Relaxed crystal structures

WReSi4 (Cmmm), relaxed in r2SCAN:
{"group": "Cmmm", "cell": {"a": 7.796, "b": 4.513, "c": 4.508}, "sites": [["W", "2a", 0, 0, 0], ["Re", "2c", 0.5, 0, 0.5], ["Si", "4g", 0.3318, 0, 0], ["Si", "4h", 0.1656, 0, 0.5]]}

W4Re4Si16H (Pmm2), no spin, relaxed in r2SCAN:
{"group": "Pmm2", "cell": {"a": 6.398, "b": 6.467, "c": 7.778}, "sites": [["H", "1a", 0, 0, 0.1126], ["W", "2e", 0.2526, 0, -0.0007], ["W", "2f", 0.2504, 0.5, 0.0006], ["Re", "2g", 0, 0.234, 0.4995], ["Re", "2h", 0.5, 0.2343, 0.5004], ["Si", "2e", 0.2534, 0, 0.3343], ["Si", "2e", 0.2493, 0, 0.668], ["Si", "2f", 0.2564, 0.5, 0.3412], ["Si", "2f", 0.2494, 0.5, 0.6631], ["Si", "2g", 0, 0.2696, 0.1738], ["Si", "2g", 0, 0.2518, 0.8308], ["Si", "2h", 0.5, 0.2502, 0.1675], ["Si", "2h", 0.5, 0.25, 0.8315]]}

Ru7RhSi8 (Pm-3m), relaxed in r2SCAN:
{"group": "Pm-3m", "cell": {"a": 5.84}, "sites": [["Rh", "1a", 0, 0, 0], ["Ru", "1b", 0.5, 0.5, 0.5], ["Ru", "3c", 0, 0.5, 0.5], ["Ru", "3d", 0.5, 0, 0], ["Si", "8g", 0.2516, 0.2516, 0.2516]]}

Ru15RhSi16H (I4mm), no spin, relaxed in r2SCAN:
{"group": "I4mm", "cell": {"a": 8.233, "c": 11.848}, "sites": [["H", "2a", 0, 0, 0.1262], ["Rh", "2a", 0, 0, -0.021], ["Ru", "2a", 0, 0, 0.2649], ["Ru", "2a", 0, 0, 0.5043], ["Ru", "2a", 0, 0, 0.7434], ["Ru", "4b", 0, 0.5, -0.0004], ["Ru", "4b", 0, 0.5, 0.2504], ["Ru", "8c", 0.2471, 0.2471, 0], ["Ru", "8c", 0.2485, 0.2485, 0.2507], ["Si", "8d", 0.256, 0, 0.1267], ["Si", "8d", 0.2501, 0, 0.3781], ["Si", "8d", 0.2489, 0, 0.6246], ["Si", "8d", 0.2523, 0, 0.8712]]}

Ru8Os8Si16H (I4mm), no spin, relaxed in r2SCAN:
{"group": "I4mm", "cell": {"a": 8.287, "c": 11.808}, "sites": [["H", "2a", 0, 0, 0.1264], ["Os", "2a", 0, 0, -0.0115], ["Ru", "2a", 0, 0, 0.264], ["Os", "2a", 0, 0, 0.5038], ["Ru", "2a", 0, 0, 0.7471], ["Os", "4b", 0, 0.5, -0.0007], ["Ru", "4b", 0, 0.5, 0.2507], ["Ru", "8c", 0.2484, 0.2484, 0], ["Os", "8c", 0.2485, 0.2485, 0.2499], ["Si", "8d", 0.2601, 0, 0.125], ["Si", "8d", 0.2506, 0, 0.3771], ["Si", "8d", 0.2485, 0, 0.6251], ["Si", "8d", 0.2504, 0, 0.8729]]}
